Relaxed structures: amorphous Ge18In16Te35S31

A learned potential made each cell by melting and quenching, and DFT then relaxed it at 0 K.

A cell of the glass, with its volume free (18 Ge, 16 In, 31 S and 35 Te atoms), relaxed in r2SCAN+rVV10:
100
Lattice="14.291 0 0 0 14.291 0 0 0 14.291" pbc="T T T"
Te 8.978 4.664 0.158
Te 5.019 6.074 0.211
Ge 0.942 3.566 0.462
In 13.707 0.343 0.729
Ge 2.425 6.956 0.736
Te 13.141 8.293 0.917
Te 11.339 1.791 1.019
S 7.302 11.9 1.204
Te 4.742 3.533 1.278
S 1.413 1.653 1.449
Ge 4.078 10.13 1.581
Te 2.854 12.421 1.623
Ge 7.42 14.071 1.71
Te 0.023 12.02 1.826
S 1.44 5.229 1.918
Te 10.945 11.955 2.126
In 12.83 5.849 2.219
S 5.565 0.439 2.731
Ge 6.223 10.629 2.733
Te 2.937 8.268 2.95
Te 7.833 8.59 2.93
Te 9.688 0.191 3.043
S 10.496 6.394 3.221
Te 8.712 3.115 3.4
S 12.913 3.78 3.723
Ge 11.383 8.544 3.859
S 5.299 5.401 4.066
Ge 6.16 3.067 4.211
S 2.806 3.083 4.303
Ge 0.149 13.137 4.265
S 13.037 0.515 4.355
S 13.612 7.648 4.44
S 2.282 13.897 4.408
S 5.781 11.303 4.79
In 5.761 13.747 5.041
In 10.696 4.568 5.059
In 6.745 7.294 5.142
In 0.179 4.342 5.533
Ge 3.655 4.814 5.49
Ge 2.404 1.397 5.733
Te 2.389 10.283 5.847
Te 10.205 12.227 5.819
S 1.931 6.098 5.908
Te 14.072 11.174 5.895
S 10.757 8.402 6.174
S 4.842 8.261 6.368
Ge 12.733 7.467 6.472
Te 8.244 14.213 6.54
In 12.054 0.106 6.63
Ge 6.799 3.774 6.61
S 4.329 0.813 6.738
S 10.848 2.326 6.815
Te 8.505 5.838 6.821
S 0.64 2.173 6.899
S 12.462 5.291 7.012
S 4.675 4.41 7.47
Te 7.745 10.151 7.661
Te 3.593 11.829 7.856
Te 0.016 8.633 8.228
Ge 10.422 10.77 8.219
S 7.322 2.318 8.255
In 4.38 7.034 8.431
Ge 7.673 12.642 8.703
Te 13.404 13.138 8.686
Ge 1.188 3.591 8.953
In 11.101 3.012 9.16
In 5.118 1.659 9.312
S 2.556 1.757 9.698
S 10.429 8.239 9.692
Te 3.697 9.79 9.723
S 9.691 12.457 9.656
S 6.486 6.738 9.924
S 9.4 4.713 10.005
In 6.522 9.284 10.059
S 13.417 2.955 10.196
Ge 12.622 8.446 10.179
Te 2.585 6.161 10.399
Te 5.75 13.441 10.414
In 12.771 0.545 10.762
Te 9.905 1.018 10.914
Ge 10.365 6.444 11.095
S 6.063 3.222 11.461
Te 12.937 6.222 11.496
Te 12.88 10.644 11.648
In 4.988 5.6 11.675
In 8.685 3.266 12.072
In 2.057 1.446 12.172
Te 7.289 10.429 12.502
S 0.087 14.214 12.576
S 2.004 3.838 12.825
Te 1.27 10.259 12.873
Te 4.002 13.925 12.905
Te 8.689 7.001 13.015
Te 10.317 10.139 13.001
Ge 0.623 7.656 13.327
Te 4.366 9.605 13.279
In 5.537 1.837 13.567
Te 10.68 12.814 13.793
S 7.756 0.81 14.071
Te 12.713 4.005 14.105

A cell of the glass, with its volume free (18 Ge, 16 In, 31 S and 35 Te atoms), relaxed in r2SCAN+rVV10:
100
Lattice="14.3354 0 0 0 14.3354 0 0 0 14.3354" pbc="T T T"
Ge 13.009 4.922 0.144
Te 13.13 0.898 0.261
S 0.916 4.792 0.32
S 6.61 4.722 0.4
Ge 2.062 0.715 0.548
Te 12.529 10.894 0.54
Ge 5.715 6.913 0.847
Te 10.069 7.61 0.977
Te 8.251 11.303 1.283
Te 1.282 12.358 1.392
Te 3.912 13.317 1.702
In 12.187 1.734 2.723
Te 12.371 4.593 2.709
Te 7.587 7.395 2.74
Te 6.399 9.928 2.84
Te 3.708 5.803 2.943
Te 2.718 8.455 2.933
Ge 13.054 10.248 2.997
Te 4.705 2.729 3.061
Te 1.973 2.085 3.188
Te 14.309 7.889 3.214
Te 9.521 1.163 3.419
Ge 0.895 4.616 3.436
Te 8.284 3.615 3.517
Ge 0.102 12.171 3.792
Te 9.933 12.129 4.141
Te 11.021 9.614 4.428
Te 6.638 13.689 4.383
Te 13.636 0.248 4.733
Te 3.949 12.175 4.659
In 4.987 1.509 5.621
Ge 3.91 5.784 5.65
S 0.554 3.811 5.724
Te 1.454 11.097 5.658
Te 9.27 4.847 5.843
Te 6.02 7.294 5.819
In 11.366 13.376 6.165
Ge 11.535 3.267 6.369
S 2.214 7.117 6.35
S 2.784 0.553 6.536
Te 12.659 6.822 6.655
S 4.293 3.939 6.836
Ge 0.628 5.689 6.918
Ge 6.879 13.064 6.893
Te 4.947 11.205 7.151
Te 10.126 1.272 7.601
In 2.136 2.705 7.646
S 9.896 10.478 7.574
S 6.182 0.702 7.813
S 12.789 12.542 8.009
Te 7.736 4.27 8.096
Te 6.887 6.895 8.352
In 3.972 13.604 8.436
Te 11.604 5.021 8.496
Ge 8.418 11.83 8.475
S 14.202 1.499 8.643
S 13.891 9.299 8.809
S 1.359 4.846 8.874
Ge 9.275 8.944 9.265
In 12.025 0.14 9.408
S 1.901 12.451 9.408
S 7.312 10.284 9.648
S 3.478 8.501 9.861
S 3.34 2.019 9.996
In 13.704 3.59 10.039
S 9.237 13.321 9.995
In 13.064 11.111 10.278
In 1.049 8.418 10.495
S 4.598 5.125 10.554
S 5.374 13.013 10.557
In 1.023 0.209 10.676
S 7.078 2.129 11.229
S 11.517 2.775 11.221
S 0.013 6.228 11.415
Ge 4.367 7.166 11.379
In 3.28 11.691 11.409
S 13.135 13.436 11.404
Te 10.682 10.02 11.559
Ge 2.634 3.36 11.72
S 8.052 5.96 11.664
Ge 8.963 11.99 11.845
In 4.895 0.703 12.005
S 0.567 2.444 12.03
S 0.581 10.222 12.194
In 6.146 4.187 12.293
Te 6.634 8.059 12.42
Ge 1.68 5.446 12.632
S 2.568 13.829 12.643
In 8.39 1.152 13.15
S 3.065 7.078 13.226
In 6.717 11.949 13.339
S 4.006 2.76 13.375
Ge 11.937 2.899 13.409
Te 12.18 7.201 13.413
Te 4.514 10.206 13.438
Te 10.227 13.479 13.594
In 8.936 5.484 13.984
S 6.267 0.045 14.067
Ge 0.016 9.018 14.201
S 9.803 3.084 14.289

A cell of the glass, with its volume free (18 Ge, 16 In, 31 S and 35 Te atoms), relaxed in r2SCAN+rVV10:
100
Lattice="14.402 0 0 0 14.402 0 0 0 14.402" pbc="T T T"
S 9.967 10.165 0.055
S 5.044 4.141 0.171
Te 13.299 5.556 0.577
Te 1.66 2.899 0.94
Te 6.298 11.725 0.914
Ge 1.247 11.455 1.145
Te 8.091 2.812 1.351
Te 1.989 13.99 1.476
In 7.079 5.565 1.567
Te 2.935 6.721 1.777
S 9.391 13.704 1.763
S 9.245 6.9 2.116
In 11.21 5.426 2.532
Te 10.514 2.694 2.6
S 1.11 10.024 2.849
Te 6.084 1.328 2.857
Ge 7.486 13.121 2.956
S 4.232 11.614 3.092
Ge 5.075 8.308 3.302
Ge 1.13 3.594 3.371
Te 11.138 10.113 3.423
S 13.312 13.535 3.369
In 10.799 13.028 3.634
S 13.488 2.652 3.729
Te 5.353 5.637 3.713
Ge 3.734 13.797 3.691
In 13.724 11.139 4.073
Te 7.426 9.93 4.219
Te 1.21 5.979 4.36
S 2.305 2.061 4.593
S 11.752 6.109 4.912
Ge 5.161 10.975 5.023
In 0.244 0.564 5.054
S 1.903 12.966 5.25
Te 6.646 1.845 5.61
In 12.611 3.785 5.869
Te 4.145 8.775 5.889
Ge 10.844 10.536 6.004
Te 9.718 12.863 6.227
In 4.12 2.71 6.334
S 5.289 12.814 6.353
S 7.584 6.236 6.57
S 13.009 1.022 6.833
Te 10.088 3.029 6.81
In 10.062 6.042 6.826
In 7.437 8.752 6.797
Te 14.081 8.114 6.886
Te 13.336 10.978 6.856
Te 0.428 5.023 6.966
S 10.02 8.786 7.055
Ge 3.2 13.107 7.101
Te 3.802 5.222 7.374
S 3.018 0.819 7.906
S 6.644 10.36 8.518
In 6.304 5.174 8.617
S 2.176 11.829 8.595
Te 6.951 2.394 8.847
In 1.411 9.238 8.766
Ge 13.019 1.072 9.085
S 11.048 6.033 9.141
S 3.662 8.314 9.278
Te 10.697 2.248 9.506
In 4.73 0.984 9.882
Te 13.059 13.049 9.927
Te 8.827 13.272 9.952
Te 0.736 2.256 10.062
S 7.541 7.149 10.074
Ge 8.118 10.742 10.12
S 5.264 13.039 10.277
Te 10.535 9.752 10.39
Te 0.522 6.188 10.487
Ge 9.789 7.234 10.483
Ge 3.516 11.629 10.72
Ge 3.014 6.925 10.846
S 4.589 5.291 10.898
S 0.416 10.009 10.928
Ge 13.308 8.334 11.268
S 2.211 13.429 11.809
S 3.768 2.236 11.92
Te 14.004 3.76 12.063
S 7.056 10.304 12.058
In 6.5 6.217 12.22
Te 8.018 3.896 12.307
Te 10.216 12.825 12.276
In 14.175 13.528 12.433
S 10.298 6.4 12.492
Te 10.627 1.232 12.761
Ge 5.773 2.726 12.949
S 3.482 7.733 12.864
In 3.675 0.031 13.514
Ge 8.256 11.378 13.652
Te 6.391 0.341 13.768
Te 13.241 1.526 13.944
Ge 2.927 5.031 13.976
Te 13.471 8.289 14.146
In 9.186 7.868 14.179
S 2.684 10.449 14.185
S 6.675 7.541 14.288
Te 13.338 11.583 14.317
Ge 1.854 8.37 14.371

A cell of the glass, with its volume free (18 Ge, 16 In, 31 S and 35 Te atoms), relaxed in r2SCAN+rVV10:
100
Lattice="14.3041 0 0 0 14.3041 0 0 0 14.3041" pbc="T T T"
Ge 5.115 7.333 0.34
S 10.948 8.708 0.343
Te 8.754 3.538 0.405
Te 12.897 2.988 0.531
Ge 10.71 6.327 0.816
S 12.71 13.526 0.811
Te 7.135 8.807 0.901
Te 0.093 7.626 1.015
Te 9.22 0.937 1.137
Ge 1.27 2.151 1.153
S 3.524 8.675 1.181
Te 5.456 13.722 1.27
S 4.715 5.513 1.513
Te 4.746 2.082 1.587
Te 1.423 12.078 1.608
In 10.954 12.243 1.927
In 2.428 6.377 2.169
S 1.24 4.017 2.602
Te 8.559 6.811 2.844
S 12.691 10.441 2.841
Ge 3.662 12.75 2.848
Te 12.544 6.468 2.992
Ge 0.726 9.914 3.135
S 9.115 10.789 3.118
In 10.73 8.729 3.408
S 4.517 10.846 3.644
Te 10.872 3.068 3.74
Te 13.925 0.698 3.956
Te 8.37 2.089 4.421
S 11.02 13.317 4.525
Te 3.484 0.228 4.733
S 7.177 13.156 4.746
In 2.364 3.92 4.804
Te 10.309 5.567 4.8
S 4.823 3.868 4.924
Te 1.676 6.748 4.912
Ge 9.15 12.147 4.953
Te 7.15 9.028 5.316
Ge 5.964 11.323 5.32
In 12.524 11.332 5.269
Te 4.415 7.887 5.355
Te 0.983 11.278 5.747
Ge 1.138 13.936 5.805
In 13.03 2.52 5.922
Ge 5.064 5.551 6.324
Te 11.094 9.127 6.287
S 1.287 2.88 6.822
Te 7.572 5.605 6.91
S 12.695 4.797 7.015
Te 8.215 2.767 7.078
Te 9.355 11.375 7.437
S 11.987 0.869 7.539
S 4.644 1.394 7.556
Te 4.757 11.737 7.593
In 1.055 5.107 8.017
Te 14.299 7.738 8.075
Te 8.384 14.127 8.215
S 3.828 5.103 8.293
In 0.057 14.265 8.386
Ge 5.769 13.948 8.507
S 13.002 11.819 8.836
Te 7.314 7.969 8.931
Ge 4.487 3.029 9.098
Ge 12.193 4.198 9.136
S 3.417 8.755 9.299
S 1.964 12.583 9.445
S 10.605 5.807 9.486
Ge 11.271 1.851 9.55
Ge 1.322 8.845 9.948
Ge 0.409 11.14 10.179
S 2.683 2.441 10.286
S 14.07 4.887 10.293
Te 6.749 3.341 10.365
Te 7.237 10.174 10.737
S 5.609 13.953 10.727
In 11.42 11.65 10.842
In 6.744 6.131 10.923
Te 13.343 0.839 10.982
S 10.92 9.19 10.975
In 4.688 9.277 11.338
In 3.393 13.13 11.434
Te 9.306 13.283 11.527
Ge 10.385 5.492 11.66
S 0.978 8.036 12.032
Te 9.759 2.99 12.064
In 14.054 3.302 12.284
S 4.726 6.937 12.404
Ge 3.269 2.184 12.463
S 8.641 6.53 12.627
Te 13.732 11.547 12.62
In 12.719 8.562 12.684
S 12.212 6.001 12.825
S 3.724 11.031 12.817
In 9.025 9.195 12.893
S 2.236 0.284 13.032
Te 5.697 2.663 13.324
S 1.942 3.691 13.538
Ge 11.552 0.791 13.899
In 1.791 9.793 13.946
Te 8.931 11.965 13.956

A cell of the glass, with its volume free (18 Ge, 16 In, 31 S and 35 Te atoms), relaxed in r2SCAN+rVV10:
100
Lattice="14.3462 0 0 0 14.3462 0 0 0 14.3462" pbc="T T T"
Te 1.806 10.036 0.193
Te 11.423 10.524 0.283
Te 8.583 12.379 0.251
Te 12.789 4.593 0.359
Ge 3.413 6.221 0.386
Ge 6.938 0.114 0.644
In 10.263 7.924 0.602
S 8.446 1.848 0.666
Te 4.677 3.962 0.711
Te 10.213 5.131 1.202
S 2.568 13.352 1.546
Te 13.341 7.398 1.593
S 5.201 10.439 1.594
Ge 2.375 1.486 1.931
Ge 0.377 13.506 1.908
Te 6.884 6.385 2.224
S 2.808 7.185 2.317
S 5.531 0.157 2.425
In 7.57 10.881 2.432
S 0.141 1.206 2.658
Ge 9.264 1.695 2.73
In 4.925 8.354 2.962
In 0.576 9.519 2.982
S 11.252 2.407 3.301
Te 9.063 8.6 3.262
S 13.925 12.006 3.35
In 4.313 12.077 3.363
S 9.37 13.929 3.551
Te 11.097 10.481 3.796
S 7.644 2.593 4.002
Te 0.904 4.443 4.118
S 2.634 10.284 4.332
Te 3.609 4.146 4.369
In 7.026 0.008 4.484
S 6.592 11.826 4.64
Te 13.022 8.879 5.084
In 11.16 0.709 5.213
S 3.379 13.723 5.187
In 1.276 12.259 5.296
Te 10.883 5.536 5.407
Te 5.867 8.153 5.551
Te 13.978 0.589 5.922
In 8.819 3.783 5.953
In 3.72 6.49 6.051
Te 0.935 6.7 6.238
S 6.431 4.349 6.527
Te 10.789 12.537 6.723
Te 3.028 2.689 6.752
S 6.36 0.415 6.964
S 9.17 8.284 7.041
S 9.831 1.795 7.177
Ge 4.463 13.331 7.245
Ge 5.52 2.575 7.491
Ge 5.304 10.76 7.575
Ge 10.54 6.591 7.746
Ge 13.092 13.299 7.739
Te 0.369 11.223 7.779
Te 14.103 3.501 8.179
S 7.529 11.416 8.223
In 11.663 2.37 8.843
S 12.38 7.161 8.797
Te 1.924 8.027 8.76
Ge 8.67 9.565 8.766
Te 2.913 0.333 8.914
S 9.247 5.204 8.949
Te 4.192 6.504 8.928
In 9.742 13.084 9.36
Te 10.999 10.467 9.546
Te 6.187 2.9 10.021
In 2.012 12.235 10.103
Te 12.455 14.263 10.087
Te 4.118 10.276 10.197
S 7.351 8.638 10.317
Te 3.693 3.983 10.536
Te 0.381 4.223 10.766
In 8.608 6.558 10.977
In 12.422 5.959 11.055
Te 10.636 3.578 11.201
Ge 5.859 13.997 11.186
S 14.1 11.382 11.315
Te 8.543 0.052 11.416
S 13.964 8.051 11.764
Ge 0.311 1.613 12.094
In 11.976 9.683 12.07
Ge 8.042 10.415 12.128
S 10.639 7.378 12.208
Te 5.52 11.44 12.395
S 2.362 13.326 12.388
Te 7.26 4.888 12.649
Ge 3.689 2.556 13.003
Te 12.091 2.174 13.196
Ge 0.739 12.07 13.157
S 5.484 0.747 13.317
S 1.6 5.98 13.466
S 4.592 7.682 13.504
Ge 0.413 7.864 13.828
S 7.905 8.783 13.913
S 1.599 2.342 14.021
Ge 6.626 6.943 14.061
S 13.618 13.329 14.316

A cell of the glass, with its volume free (18 Ge, 16 In, 31 S and 35 Te atoms), relaxed in r2SCAN+rVV10:
100
Lattice="14.2905 0 0 0 14.2905 0 0 0 14.2905" pbc="T T T"
Ge 11.765 10.657 0.021
S 4.194 2.81 0.093
Te 12.917 8.299 0.197
S 5.507 7.611 0.337
Te 1.57 5.819 0.425
Te 8.988 13.912 0.519
Ge 6.67 1.126 0.977
In 3.044 8.073 1.035
S 7.988 9.932 0.973
In 10.85 6.511 1.256
Ge 0.851 1.367 1.527
Te 2.446 13.626 1.496
Te 7.586 3.579 1.573
Ge 3.12 4.116 1.555
Te 12.516 0.804 1.736
S 11.043 11.045 2.082
Te 12.825 4.814 2.156
In 6.927 8.052 2.399
In 7.972 12.171 2.498
Ge 13.1 12.094 2.552
Ge 4.637 0.522 2.823
S 1.926 2.789 2.954
Te 5.061 4.945 3.1
S 5.542 12.636 3.13
Te 11.308 2.788 3.254
S 0.253 10.394 3.37
Te 9.003 6.656 3.452
Te 3.039 8.538 3.893
S 5.374 9.098 4.125
Te 9.317 14.289 4.467
Te 7.469 2.021 4.636
S 12.405 12.584 4.731
Te 3.062 5.907 4.814
Te 8.426 10.877 5.153
Te 14.062 6.911 5.269
Te 11.815 8.532 5.284
Ge 13.411 10.646 5.254
Ge 3.731 0.801 5.412
S 3 11.65 5.378
Te 0.22 3.039 5.461
In 5.544 11.563 5.551
Te 1.082 0.438 5.97
Te 7.214 6.363 6.202
Te 10.499 4.626 6.301
S 4.206 2.874 6.365
Ge 7.651 8.921 6.826
S 5.05 13.782 6.962
In 6.433 1.645 7.227
Ge 2.295 10.715 7.229
S 2.858 8.524 7.328
S 0.066 10.907 7.29
Te 12.637 3.354 7.52
In 8.968 14.129 7.507
Te 12.071 14.224 7.706
S 6.012 10.133 7.761
In 10.762 6.972 7.884
In 0.664 7.36 7.949
Te 10.838 11.641 8.247
S 1.423 4.86 8.354
Te 5.644 6.112 8.492
S 9.107 8.811 8.499
In 3.278 3.083 8.807
Te 1.803 0.627 9.036
S 12.761 8.048 9.059
S 5.745 2.361 9.498
S 9.748 2.395 9.451
In 4.427 8.8 9.525
Ge 4.469 13.918 9.533
Te 3.08 11.476 9.582
Ge 11.485 1.013 9.989
S 10.07 6.128 10.262
Te 7.696 13.337 10.351
In 7.611 6.338 10.523
In 0.751 5.017 10.734
S 1.32 7.546 10.721
S 13.005 2.394 10.777
Ge 11.394 11.817 10.793
In 7.827 1.927 11.12
In 11.144 4.068 11.189
Te 7.1 9.05 11.286
Te 13.845 11.06 11.266
S 2.913 3.921 11.39
In 13.205 8.03 11.603
S 11.154 13.875 11.657
Ge 3.42 7.608 11.825
Te 2.506 14.237 11.882
S 6.854 4.398 11.978
S 13.091 5.464 12.161
Te 9.958 10.391 12.426
Ge 2.563 2.301 12.92
Ge 7.174 13.168 12.918
S 6.223 1.017 12.981
S 9.836 2.817 12.98
Te 2.495 9.802 13.214
Te 4.941 11.691 13.445
Ge 8.409 4.441 13.586
S 9.263 6.465 13.616
Ge 6.362 9.531 13.721
S 0.567 2.537 13.89
Te 13.835 12.22 13.998
